Relaxed structures from a DFT study of Sc in place of Ga paired with Sc in place of Ga at the 180° domain wall on (21-30) in wurtzite GaN

They can include metastable forms and reference structures, such as a clean host or a free molecule. Learned potentials proposed many of the starting structures, and made any amorphous part.

The defect with the wall at one place (Ga106N108Sc2), relaxed in r2SCAN+rVV10:
216
Lattice="10.3488 0 0 0 8.4054 0 -0.0001 2.9988 28.1843" pbc="T T T"
N 2.778 0.243 0.4
N 7.953 0.245 0.407
Ga 4.753 0.26 0.408
Ga 9.927 0.262 0.414
N 0.192 2.03 0.757
Ga 2.167 2.011 0.754
N 5.363 2.029 0.751
Ga 7.339 2.013 0.757
N 2.772 5.657 1.45
Ga 4.752 5.661 1.462
N 7.947 5.659 1.458
Ga 9.926 5.662 1.47
Ga 2.144 7.442 1.755
Ga 7.317 7.443 1.758
N 0.205 7.451 1.771
N 5.379 7.45 1.767
Ga 4.729 2.649 2.456
Ga 9.904 2.65 2.459
N 2.788 2.651 2.462
N 7.962 2.652 2.464
N 0.203 4.44 2.813
Ga 2.144 4.446 2.799
N 5.375 4.44 2.808
Ga 7.317 4.446 2.802
N 2.783 8.052 3.493
Ga 4.729 8.055 3.5
N 7.957 8.053 3.495
Ga 9.903 8.056 3.502
N 0.196 1.447 3.845
Ga 2.144 1.443 3.844
N 5.37 1.447 3.842
Ga 7.318 1.444 3.844
N 2.783 5.047 4.533
Ga 4.729 5.047 4.538
N 7.958 5.048 4.534
Ga 9.904 5.047 4.541
N 0.196 6.847 4.877
Ga 2.146 6.848 4.875
N 5.37 6.847 4.875
Ga 7.32 6.848 4.875
N 2.783 2.047 5.574
Ga 4.733 2.045 5.575
N 7.958 2.047 5.574
Ga 9.907 2.046 5.576
N 0.197 3.846 5.917
Ga 2.143 3.847 5.911
N 5.37 3.846 5.915
Ga 7.316 3.847 5.91
N 2.783 7.447 6.607
N 7.958 7.447 6.606
Ga 4.731 7.45 6.606
Ga 9.905 7.451 6.606
Ga 2.142 0.839 6.949
Ga 7.316 0.839 6.948
N 0.196 0.842 6.957
N 5.37 0.841 6.956
Ga 4.73 4.447 7.649
Ga 9.905 4.448 7.65
N 2.788 4.454 7.641
N 7.963 4.455 7.638
N 0.201 6.243 7.987
Ga 2.142 6.245 7.994
N 5.375 6.242 7.987
Ga 7.316 6.245 7.991
N 2.792 1.443 8.682
N 7.966 1.444 8.68
Ga 4.73 1.451 8.693
Ga 9.905 1.453 8.693
N 0.187 3.237 8.996
Ga 2.166 3.233 8.987
N 5.358 3.236 8.996
Ga 7.337 3.233 8.98
N 2.776 6.864 9.699
Ga 4.752 6.881 9.695
N 7.952 6.865 9.693
Ga 9.928 6.883 9.694
Ga 2.167 8.634 10.041
N 5.364 8.649 10.047
Ga 7.338 8.633 10.036
N 0.192 8.651 10.047
N 2.232 3.847 10.829
Ga 0.258 3.865 10.831
Ga 5.431 3.862 10.833
N 7.405 3.85 10.816
Ga 2.844 5.614 11.184
N 4.819 5.632 11.181
Ga 8.017 5.617 11.177
N 9.994 5.633 11.178
Ga 0.258 9.262 11.887
N 2.237 9.258 11.88
Ga 5.431 9.262 11.889
N 7.411 9.257 11.873
Ga 2.866 2.638 12.181
N 4.803 2.647 12.19
Ga 8.042 2.638 12.159
N 9.98 2.647 12.182
Ga 0.28 6.253 12.883
N 2.222 6.253 12.894
Ga 5.454 6.252 12.886
N 7.395 6.257 12.884
Ga 2.865 8.05 13.233
N 4.809 8.044 13.241
N 9.981 8.044 13.236
Ga 8.038 8.051 13.226
N 2.228 3.25 13.919
Ga 0.283 3.255 13.91
Ga 5.455 3.252 13.92
N 7.399 3.253 13.881
Ga 2.866 5.045 14.276
N 4.813 5.048 14.274
Ga 8.039 5.04 14.256
N 9.987 5.047 14.266
N 2.222 8.649 14.969
Ga 0.276 8.651 14.966
Ga 5.455 8.652 14.973
N 7.404 8.657 14.965
Ga 2.86 2.046 15.303
N 4.804 2.046 15.297
Ga 8.039 2.066 15.266
N 9.992 2.054 15.285
Ga 0.279 5.64 15.997
N 2.225 5.645 16.008
Ga 5.453 5.649 16.004
N 7.4 5.65 15.976
N 4.804 7.447 16.346
Ga 8.042 7.43 16.332
N 9.993 7.436 16.341
Ga 2.861 7.446 16.35
N 7.362 2.732 16.938
N 2.248 2.646 17.048
Ga 0.292 2.652 17.016
Ga 5.434 2.675 17.017
Ga 2.86 4.455 17.403
N 4.805 4.465 17.404
Ga 8.038 4.476 17.378
N 9.993 4.453 17.4
N 7.363 7.913 18.068
Ga 0.293 8.039 18.068
N 2.249 8.046 18.094
Ga 5.434 8.005 18.089
N 10.003 9.829 18.346
Ga 2.909 9.849 18.436
Sc 7.944 9.845 18.417
N 4.885 9.851 18.44
N 2.224 5.044 19.142
Ga 5.455 5.045 19.14
N 7.401 5.019 19.14
Ga 0.273 5.076 19.139
Ga 2.859 6.846 19.496
N 4.804 6.841 19.502
Ga 8.041 6.816 19.496
N 9.994 6.876 19.487
Sc 0.263 10.448 20.2
N 2.332 10.444 20.184
Ga 5.448 10.456 20.224
N 7.404 10.475 20.309
Ga 2.887 3.857 20.537
N 4.83 3.861 20.543
Ga 8.024 3.88 20.578
N 9.959 3.958 20.563
N 2.224 7.442 21.233
Ga 5.453 7.435 21.233
N 7.4 7.428 21.232
Ga 0.271 7.42 21.254
Ga 2.887 9.236 21.591
N 4.83 9.236 21.598
Ga 8.022 9.223 21.645
N 9.956 9.176 21.679
N 2.229 4.443 22.273
Ga 5.452 4.449 22.287
Ga 0.278 4.461 22.3
N 7.394 4.462 22.31
Ga 2.864 6.245 22.626
N 4.811 6.248 22.628
Ga 8.042 6.252 22.642
N 9.988 6.244 22.655
N 2.228 9.843 23.321
Ga 5.451 9.845 23.337
Ga 0.275 9.829 23.363
N 7.394 9.844 23.366
Ga 2.865 3.241 23.659
N 4.811 3.243 23.664
Ga 8.04 3.242 23.671
N 9.99 3.237 23.67
N 2.227 6.843 24.359
Ga 5.452 6.849 24.36
N 7.4 6.849 24.37
Ga 0.279 6.852 24.376
Ga 2.868 8.64 24.707
N 4.811 8.643 24.716
Ga 8.044 8.64 24.732
N 9.989 8.64 24.75
Ga 0.277 3.842 25.408
N 2.22 3.848 25.39
Ga 5.452 3.843 25.402
N 7.395 3.85 25.401
Ga 2.868 5.64 25.747
N 4.809 5.639 25.741
N 9.982 5.637 25.75
Ga 8.041 5.641 25.753
N 2.219 9.246 26.44
N 7.389 9.247 26.457
Ga 0.282 9.255 26.473
Ga 5.452 9.254 26.454
Ga 2.845 11.036 26.742
N 4.823 11.04 26.753
Ga 8.018 11.037 26.751
N 9.999 11.041 26.762
Ga 0.256 6.277 27.457
N 2.232 6.259 27.452
Ga 5.431 6.277 27.451
N 7.406 6.262 27.457
Ga 2.844 8.029 27.797
N 4.818 8.045 27.805
Ga 8.018 8.03 27.808
N 9.994 8.044 27.818

The defect with the wall at one place (Ga106N108Sc2), relaxed in r2SCAN+rVV10:
216
Lattice="10.3488 0 0 0 8.4054 0 -0.0001 2.9988 28.1843" pbc="T T T"
N 2.784 0.246 0.378
N 7.956 0.247 0.365
Ga 4.756 0.263 0.386
Ga 9.932 0.262 0.375
N 0.195 2.03 0.726
Ga 2.17 2.014 0.733
N 5.369 2.032 0.732
Ga 7.345 2.014 0.726
N 2.778 5.657 1.43
Ga 4.756 5.661 1.441
N 7.951 5.655 1.421
Ga 9.932 5.66 1.432
N 0.212 7.45 1.726
Ga 2.149 7.443 1.729
Ga 7.319 7.441 1.71
N 5.382 7.451 1.743
N 2.792 2.652 2.442
Ga 4.733 2.651 2.436
N 7.967 2.654 2.434
Ga 9.909 2.65 2.43
N 0.206 4.441 2.782
Ga 2.149 4.448 2.781
N 5.381 4.443 2.793
Ga 7.324 4.449 2.775
N 7.961 8.056 3.434
N 2.79 8.053 3.467
Ga 4.733 8.057 3.477
Ga 9.906 8.057 3.451
N 0.202 1.442 3.813
Ga 2.149 1.442 3.823
N 5.374 1.449 3.824
Ga 7.322 1.44 3.807
N 2.79 5.048 4.519
Ga 9.909 5.049 4.512
Ga 4.736 5.05 4.525
N 7.96 5.054 4.513
N 0.207 6.853 4.817
Ga 2.15 6.852 4.846
Ga 7.326 6.867 4.82
N 5.373 6.854 4.862
N 7.961 2.048 5.528
Ga 9.908 2.039 5.541
N 2.79 2.043 5.555
Ga 4.737 2.046 5.558
N 0.207 3.829 5.873
Ga 2.15 3.842 5.896
N 5.371 3.849 5.91
Ga 7.323 3.831 5.883
N 7.993 7.52 6.505
Ga 9.928 7.473 6.538
N 2.77 7.461 6.585
Ga 4.714 7.46 6.593
Ga 2.147 0.856 6.95
Ga 7.33 0.871 6.929
N 5.377 0.85 6.95
N 0.201 0.863 6.952
N 7.991 4.333 7.621
N 2.771 4.43 7.641
Ga 4.714 4.434 7.647
Ga 9.926 4.411 7.606
N 0.197 6.222 7.874
Ga 2.153 6.24 7.959
Sc 7.338 6.249 7.984
N 5.268 6.253 8
Ga 4.742 1.446 8.688
N 7.955 1.415 8.697
N 2.797 1.45 8.682
Ga 9.908 1.475 8.688
Ga 2.146 3.246 9.043
N 5.377 3.247 9.041
Ga 7.328 3.216 9.045
N 0.2 3.272 9.043
N 2.715 6.845 9.743
Ga 4.692 6.848 9.748
N 7.946 6.868 9.838
Sc 10.005 6.852 9.766
Ga 2.167 8.691 10.095
N 5.351 8.651 10.089
Ga 7.307 8.657 10.116
N 0.238 8.784 10.115
N 2.796 3.826 10.78
Ga 4.74 3.836 10.781
N 7.956 3.839 10.784
Ga 9.911 3.815 10.805
N 5.352 5.645 11.136
N 0.238 5.56 11.245
Ga 2.166 5.616 11.167
Ga 7.309 5.639 11.168
N 2.796 9.25 11.838
Ga 4.739 9.25 11.834
N 7.956 9.261 11.843
Ga 9.907 9.267 11.852
N 0.2 2.641 12.208
Ga 2.147 2.642 12.18
N 5.376 2.646 12.176
Ga 7.322 2.651 12.187
N 2.796 6.246 12.886
Ga 4.74 6.246 12.881
N 7.957 6.237 12.899
Ga 9.91 6.225 12.918
N 0.196 8.04 13.218
Ga 2.145 8.045 13.211
N 5.378 8.048 13.214
Ga 7.325 8.046 13.217
N 2.787 3.243 13.91
Ga 4.734 3.246 13.908
N 7.962 3.245 13.918
Ga 9.911 3.251 13.927
N 0.202 5.039 14.302
Ga 2.146 5.04 14.264
N 5.373 5.042 14.264
Ga 7.317 5.037 14.274
N 2.792 8.653 14.942
N 7.968 8.653 14.948
Ga 4.735 8.647 14.951
Ga 9.911 8.646 14.958
N 0.206 2.035 15.3
Ga 2.146 2.039 15.298
N 5.379 2.038 15.29
Ga 7.32 2.038 15.301
N 2.798 5.645 15.994
N 7.97 5.645 16.002
Ga 4.734 5.653 16.003
Ga 9.908 5.653 16.025
N 0.19 7.439 16.311
Ga 2.169 7.435 16.295
N 5.364 7.439 16.304
Ga 7.343 7.434 16.297
N 2.782 2.66 17.003
Ga 4.757 2.677 17
N 7.955 2.658 17.005
Ga 9.932 2.675 17.007
N 0.196 4.441 17.368
Ga 2.17 4.429 17.351
N 5.369 4.445 17.355
Ga 7.343 4.426 17.353
N 2.237 8.047 18.137
N 7.409 8.046 18.137
Ga 0.263 8.064 18.147
Ga 5.434 8.063 18.143
Ga 2.849 9.816 18.488
N 4.824 9.833 18.485
Ga 8.022 9.813 18.49
N 9.997 9.831 18.491
Ga 0.264 5.058 19.203
N 2.243 5.056 19.187
Ga 5.434 5.059 19.197
N 7.414 5.054 19.188
Ga 2.871 6.841 19.491
N 4.809 6.848 19.502
Ga 8.045 6.839 19.49
N 9.983 6.847 19.503
Ga 0.284 10.452 20.193
N 2.226 10.454 20.197
Ga 5.459 10.452 20.19
N 7.4 10.454 20.197
Ga 2.87 3.844 20.535
N 4.812 3.838 20.543
Ga 8.044 3.843 20.534
N 9.986 3.837 20.546
N 7.405 7.45 21.227
Ga 0.284 7.453 21.235
N 2.231 7.45 21.228
Ga 5.459 7.453 21.234
Ga 2.87 9.246 21.578
N 4.817 9.25 21.577
Ga 8.044 9.246 21.577
N 9.992 9.249 21.578
Ga 0.284 4.444 22.274
N 2.23 4.445 22.268
Ga 5.458 4.444 22.273
N 7.404 4.445 22.267
Ga 2.868 6.246 22.609
N 4.817 6.245 22.61
Ga 8.042 6.245 22.608
N 9.992 6.244 22.61
Ga 0.281 9.848 23.309
N 2.23 9.85 23.308
Ga 5.455 9.848 23.309
N 7.404 9.85 23.307
Ga 2.871 3.245 23.646
Ga 8.045 3.244 23.643
N 9.992 3.243 23.649
N 4.817 3.244 23.65
Ga 0.283 6.848 24.339
N 2.23 6.845 24.341
Ga 5.457 6.848 24.34
N 7.404 6.844 24.339
Ga 2.872 8.642 24.684
N 4.818 8.645 24.69
Ga 8.046 8.641 24.681
N 9.992 8.644 24.689
Ga 0.283 3.845 25.382
Ga 5.457 3.845 25.384
N 2.225 3.851 25.375
N 7.398 3.852 25.37
Ga 2.872 5.643 25.727
N 4.812 5.641 25.721
Ga 8.046 5.642 25.724
N 9.987 5.639 25.719
N 2.222 9.246 26.416
N 7.395 9.246 26.413
Ga 0.284 9.254 26.425
Ga 5.457 9.255 26.428
Ga 2.849 11.036 26.722
N 4.828 11.04 26.733
Ga 8.023 11.035 26.713
N 10.002 11.038 26.726
Ga 0.262 6.279 27.427
N 2.237 6.262 27.432
Ga 5.434 6.28 27.429
N 7.409 6.261 27.427
Ga 2.848 8.032 27.775
N 4.823 8.048 27.784
Ga 8.023 8.029 27.769
N 9.997 8.046 27.776

The defect with the wall at one place (Ga106N108Sc2), relaxed in r2SCAN+rVV10:
216
Lattice="10.3488 0 0 0 8.4054 0 -0.0001 2.9988 28.1843" pbc="T T T"
N 2.777 0.242 0.389
N 7.952 0.243 0.39
Ga 4.752 0.259 0.396
Ga 9.927 0.259 0.398
N 0.19 2.028 0.74
Ga 2.165 2.01 0.742
N 5.363 2.028 0.739
Ga 7.338 2.011 0.74
N 2.772 5.657 1.438
Ga 4.751 5.661 1.448
N 7.947 5.658 1.437
Ga 9.925 5.661 1.449
Ga 2.142 7.441 1.743
Ga 7.316 7.441 1.742
N 0.204 7.45 1.755
N 5.378 7.449 1.754
Ga 4.728 2.648 2.441
Ga 9.903 2.649 2.442
N 2.787 2.651 2.449
N 7.962 2.652 2.446
N 0.201 4.44 2.795
Ga 2.143 4.446 2.786
N 5.375 4.439 2.794
Ga 7.317 4.446 2.783
N 2.782 8.051 3.481
Ga 4.728 8.054 3.486
N 7.956 8.052 3.479
Ga 9.902 8.055 3.487
N 0.196 1.447 3.827
Ga 2.143 1.443 3.829
N 5.369 1.446 3.827
Ga 7.317 1.444 3.823
N 2.782 5.045 4.521
Ga 4.728 5.045 4.524
N 7.957 5.046 4.517
Ga 9.903 5.046 4.524
N 0.195 6.846 4.862
Ga 2.144 6.846 4.862
N 5.369 6.845 4.862
Ga 7.318 6.846 4.858
N 7.957 2.05 5.549
N 2.782 2.046 5.559
Ga 4.731 2.045 5.557
Ga 9.906 2.047 5.557
N 0.194 3.847 5.905
Ga 2.141 3.846 5.9
N 5.369 3.845 5.904
Ga 7.316 3.848 5.895
N 2.782 7.444 6.596
Ga 4.73 7.446 6.593
N 7.955 7.444 6.59
Ga 9.903 7.449 6.591
N 0.195 0.841 6.934
Ga 2.139 0.837 6.933
N 5.368 0.839 6.936
Ga 7.315 0.838 6.915
Ga 4.729 4.444 7.639
Ga 9.903 4.449 7.64
N 2.787 4.452 7.632
N 7.961 4.455 7.626
N 0.196 6.245 7.976
Ga 2.136 6.243 7.982
N 5.374 6.239 7.976
Ga 7.317 6.246 7.983
N 7.969 1.446 8.636
N 2.789 1.443 8.664
Ga 4.723 1.45 8.669
Ga 9.907 1.452 8.669
N 0.185 3.236 8.987
Ga 2.164 3.231 8.98
N 5.357 3.231 8.989
Ga 7.337 3.226 8.965
N 2.767 6.855 9.691
Ga 4.742 6.871 9.683
N 7.952 6.878 9.689
Ga 9.93 6.892 9.688
Ga 2.18 8.634 10.029
N 5.34 8.642 10.024
N 0.206 8.661 10.023
Ga 7.317 8.654 9.986
N 2.229 3.837 10.826
N 7.409 3.847 10.795
Ga 0.257 3.855 10.825
Ga 5.436 3.858 10.828
Ga 2.839 5.606 11.177
N 4.808 5.623 11.169
Ga 8.022 5.598 11.155
N 10 5.623 11.16
N 7.378 9.346 11.774
Ga 0.274 9.273 11.86
N 2.267 9.254 11.874
Ga 5.415 9.285 11.856
Ga 2.864 2.644 12.194
N 4.8 2.662 12.206
Ga 8.043 2.672 12.173
N 9.987 2.657 12.206
N 7.358 6.116 12.871
Ga 0.297 6.242 12.862
N 2.245 6.248 12.897
Ga 5.436 6.206 12.885
N 10.002 8.024 13.15
Ga 2.91 8.046 13.232
N 4.88 8.043 13.247
Sc 7.949 8.044 13.215
N 2.226 3.243 13.94
Ga 5.458 3.248 13.945
N 7.402 3.222 13.94
Ga 0.277 3.281 13.946
Ga 2.86 5.042 14.298
N 4.804 5.041 14.302
Ga 8.043 5.015 14.298
N 9.995 5.08 14.287
Sc 0.265 8.646 15.004
N 2.333 8.641 14.985
Ga 5.451 8.655 15.029
N 7.404 8.675 15.111
Ga 2.885 2.056 15.336
N 4.83 2.06 15.343
Ga 8.023 2.081 15.377
N 9.96 2.157 15.364
N 2.225 5.641 16.034
Ga 5.454 5.634 16.034
N 7.4 5.629 16.032
Ga 0.272 5.62 16.055
Ga 2.886 7.436 16.392
N 4.83 7.434 16.399
Ga 8.022 7.424 16.446
N 9.956 7.376 16.48
N 2.23 2.641 17.075
Ga 5.452 2.649 17.088
Ga 0.279 2.66 17.102
N 7.394 2.661 17.112
Ga 2.864 4.444 17.426
N 4.811 4.447 17.429
Ga 8.041 4.452 17.443
N 9.988 4.443 17.456
N 2.229 8.042 18.121
Ga 5.452 8.044 18.136
Ga 0.277 8.029 18.162
N 7.394 8.043 18.165
Ga 2.864 9.845 18.465
N 4.811 9.846 18.466
Ga 8.038 9.847 18.477
N 9.99 9.841 18.472
Ga 0.278 5.049 19.178
N 2.227 5.045 19.16
Ga 5.451 5.047 19.162
N 7.399 5.051 19.171
Ga 2.865 6.844 19.512
N 4.81 6.844 19.515
Ga 8.041 6.844 19.537
N 9.988 6.841 19.548
Ga 0.277 10.446 20.206
N 2.226 10.447 20.198
Ga 5.452 10.447 20.2
N 7.4 10.449 20.208
Ga 2.865 3.842 20.543
N 4.813 3.842 20.544
Ga 8.039 3.843 20.55
N 9.987 3.84 20.552
N 2.228 7.447 21.244
Ga 5.451 7.446 21.245
Ga 0.28 7.447 21.264
N 7.397 7.448 21.259
Ga 2.865 9.248 21.585
N 4.813 9.248 21.585
Ga 8.038 9.248 21.592
N 9.987 9.248 21.593
Ga 0.277 4.442 22.282
N 2.226 4.444 22.274
Ga 5.451 4.443 22.276
N 7.4 4.445 22.279
Ga 2.865 6.243 22.625
N 4.812 6.242 22.625
Ga 8.039 6.243 22.634
N 9.987 6.24 22.636
Ga 0.276 9.849 23.324
N 2.226 9.848 23.317
Ga 5.45 9.848 23.319
N 7.399 9.849 23.323
Ga 2.867 3.243 23.655
N 4.813 3.244 23.659
Ga 8.04 3.244 23.659
N 9.987 3.244 23.664
Ga 0.278 6.846 24.36
N 2.226 6.843 24.354
Ga 5.452 6.846 24.354
N 7.399 6.843 24.36
Ga 2.867 8.641 24.694
N 4.813 8.644 24.7
Ga 8.041 8.641 24.697
N 9.988 8.644 24.704
Ga 0.278 3.844 25.398
N 2.22 3.85 25.385
Ga 5.452 3.844 25.395
N 7.394 3.85 25.388
Ga 2.867 5.641 25.74
N 4.807 5.638 25.733
Ga 8.041 5.641 25.743
N 9.982 5.638 25.738
N 2.216 9.245 26.426
N 7.39 9.246 26.428
Ga 0.278 9.254 26.44
Ga 5.452 9.254 26.438
Ga 2.844 11.034 26.732
N 4.822 11.038 26.743
Ga 8.018 11.034 26.734
N 9.997 11.038 26.745
Ga 0.256 6.279 27.444
N 2.232 6.261 27.443
Ga 5.429 6.279 27.441
N 7.405 6.262 27.444
Ga 2.843 8.031 27.785
N 4.817 8.047 27.791
Ga 8.017 8.031 27.785
N 9.992 8.047 27.793

The defect with the wall at one place (Ga106N108Sc2), relaxed in r2SCAN+rVV10:
216
Lattice="10.3488 0 0 0 8.4054 0 -0.0001 2.9988 28.1843" pbc="T T T"
N 2.777 0.242 0.389
N 7.951 0.243 0.39
Ga 4.751 0.259 0.396
Ga 9.926 0.259 0.398
N 0.189 2.028 0.74
Ga 2.164 2.011 0.741
N 5.362 2.029 0.738
Ga 7.338 2.011 0.739
N 2.771 5.657 1.438
Ga 4.75 5.661 1.448
N 7.946 5.657 1.438
Ga 9.924 5.661 1.45
Ga 2.141 7.441 1.743
Ga 7.316 7.441 1.742
N 0.203 7.45 1.756
N 5.378 7.45 1.754
Ga 4.726 2.649 2.44
Ga 9.901 2.65 2.441
N 2.786 2.651 2.448
N 7.961 2.653 2.444
N 0.199 4.44 2.796
Ga 2.142 4.446 2.787
N 5.374 4.44 2.796
Ga 7.316 4.447 2.785
N 2.78 8.051 3.481
Ga 4.726 8.054 3.486
N 7.955 8.052 3.48
Ga 9.901 8.055 3.488
N 0.194 1.447 3.825
Ga 2.141 1.443 3.827
N 5.368 1.446 3.824
Ga 7.315 1.444 3.821
N 2.78 5.046 4.522
Ga 4.727 5.047 4.525
N 7.955 5.047 4.519
Ga 9.902 5.048 4.526
N 0.194 6.847 4.864
Ga 2.143 6.848 4.862
N 5.368 6.847 4.862
Ga 7.317 6.847 4.86
N 7.956 2.052 5.545
N 2.781 2.048 5.555
Ga 4.728 2.046 5.552
Ga 9.904 2.048 5.553
N 0.194 3.846 5.905
Ga 2.142 3.847 5.904
N 5.368 3.844 5.904
Ga 7.316 3.848 5.9
N 2.78 7.447 6.597
Ga 4.73 7.447 6.596
N 7.955 7.448 6.593
Ga 9.904 7.449 6.598
N 0.194 0.845 6.93
Ga 2.139 0.843 6.931
N 5.367 0.844 6.931
Ga 7.314 0.845 6.914
N 2.781 4.445 7.636
Ga 4.729 4.447 7.634
N 7.954 4.448 7.631
Ga 9.901 4.451 7.634
N 0.187 6.249 7.986
Ga 2.134 6.242 7.975
N 5.37 6.244 7.977
Ga 7.317 6.245 7.975
N 7.964 1.455 8.632
Ga 4.723 1.446 8.662
Ga 9.906 1.446 8.663
N 2.785 1.453 8.659
N 0.2 3.24 9.01
Ga 2.138 3.241 9.02
N 5.374 3.237 9.017
Ga 7.317 3.237 9.012
N 2.785 6.844 9.706
Ga 4.719 6.851 9.71
N 7.959 6.858 9.716
Ga 9.904 6.863 9.73
Ga 2.176 8.638 10.014
N 5.334 8.636 10.012
N 0.198 8.651 10.012
Ga 7.314 8.657 9.971
N 2.769 3.851 10.73
Ga 4.741 3.871 10.725
N 7.968 3.867 10.702
Ga 9.939 3.882 10.72
Ga 7.317 5.609 11.048
N 0.208 5.645 11.071
Ga 2.18 5.63 11.071
N 5.342 5.645 11.066
Ga 0.272 9.279 11.844
Ga 5.414 9.29 11.841
N 7.372 9.345 11.759
N 2.259 9.244 11.863
Ga 2.837 2.618 12.232
N 4.807 2.645 12.232
N 10.005 2.645 12.225
Ga 8.02 2.652 12.209
N 7.377 6.118 12.901
N 2.269 6.249 12.917
Ga 5.415 6.216 12.924
Ga 0.277 6.25 12.909
N 10.001 8.029 13.143
Ga 2.913 8.039 13.224
N 4.879 8.05 13.241
Sc 7.953 8.037 13.202
N 2.221 3.245 13.949
Ga 5.459 3.245 13.94
N 7.399 3.223 13.95
Ga 0.278 3.278 13.94
Ga 2.862 5.043 14.292
N 4.802 5.033 14.307
Ga 8.046 5.013 14.299
N 9.993 5.071 14.296
N 2.333 8.643 14.98
Sc 0.265 8.651 15.001
Ga 5.455 8.658 15.026
N 7.409 8.672 15.104
Ga 2.889 2.052 15.341
N 4.833 2.06 15.347
Ga 8.027 2.075 15.383
N 9.961 2.159 15.367
N 2.228 5.638 16.034
Ga 5.457 5.633 16.038
N 7.402 5.625 16.036
Ga 0.277 5.619 16.062
Ga 2.887 7.436 16.387
N 4.832 7.434 16.395
Ga 8.024 7.422 16.442
N 9.959 7.376 16.477
N 2.232 2.641 17.077
Ga 5.454 2.648 17.09
Ga 0.281 2.66 17.104
N 7.396 2.659 17.114
Ga 2.866 4.444 17.427
N 4.813 4.446 17.431
Ga 8.043 4.45 17.445
N 9.99 4.443 17.459
N 2.231 8.041 18.119
Ga 5.454 8.043 18.133
Ga 0.279 8.028 18.16
N 7.396 8.041 18.163
Ga 2.865 9.844 18.465
N 4.813 9.845 18.467
Ga 8.04 9.845 18.478
N 9.992 9.84 18.473
Ga 0.28 5.049 19.18
N 2.228 5.044 19.161
Ga 5.453 5.046 19.163
N 7.401 5.05 19.173
Ga 2.866 6.844 19.511
N 4.812 6.843 19.514
Ga 8.043 6.844 19.535
N 9.99 6.841 19.547
Ga 0.278 10.445 20.207
N 2.227 10.446 20.198
Ga 5.453 10.446 20.201
N 7.402 10.447 20.209
Ga 2.867 3.841 20.544
N 4.814 3.841 20.544
Ga 8.04 3.842 20.551
N 9.988 3.839 20.554
N 2.229 7.447 21.243
Ga 5.452 7.446 21.245
Ga 0.281 7.447 21.263
N 7.399 7.447 21.259
Ga 2.866 9.247 21.585
N 4.814 9.247 21.586
Ga 8.04 9.247 21.593
N 9.988 9.247 21.593
Ga 0.278 4.441 22.283
N 2.227 4.443 22.275
Ga 5.452 4.442 22.277
N 7.4 4.444 22.28
Ga 2.866 6.242 22.624
N 4.813 6.241 22.625
Ga 8.04 6.242 22.633
N 9.988 6.239 22.636
Ga 0.277 9.848 23.324
N 2.226 9.848 23.317
Ga 5.451 9.847 23.319
N 7.4 9.849 23.323
Ga 2.867 3.243 23.655
N 4.813 3.243 23.659
Ga 8.041 3.243 23.659
N 9.987 3.243 23.665
Ga 0.279 6.846 24.36
N 2.226 6.843 24.354
Ga 5.452 6.846 24.353
N 7.399 6.843 24.36
Ga 2.867 8.64 24.694
N 4.813 8.643 24.701
Ga 8.041 8.64 24.697
N 9.988 8.643 24.704
Ga 0.278 3.844 25.398
N 2.22 3.849 25.385
Ga 5.452 3.843 25.395
N 7.394 3.85 25.388
Ga 2.867 5.64 25.74
N 4.807 5.638 25.733
Ga 8.041 5.64 25.743
N 9.982 5.638 25.738
N 2.216 9.245 26.426
N 7.39 9.246 26.428
Ga 0.278 9.254 26.441
Ga 5.452 9.254 26.438
Ga 2.843 11.034 26.733
N 4.822 11.038 26.743
Ga 8.018 11.034 26.734
N 9.997 11.038 26.746
Ga 0.255 6.279 27.443
N 2.231 6.261 27.442
Ga 5.429 6.279 27.44
N 7.404 6.262 27.444
Ga 2.842 8.03 27.785
N 4.816 8.047 27.792
Ga 8.017 8.031 27.786
N 9.992 8.047 27.794
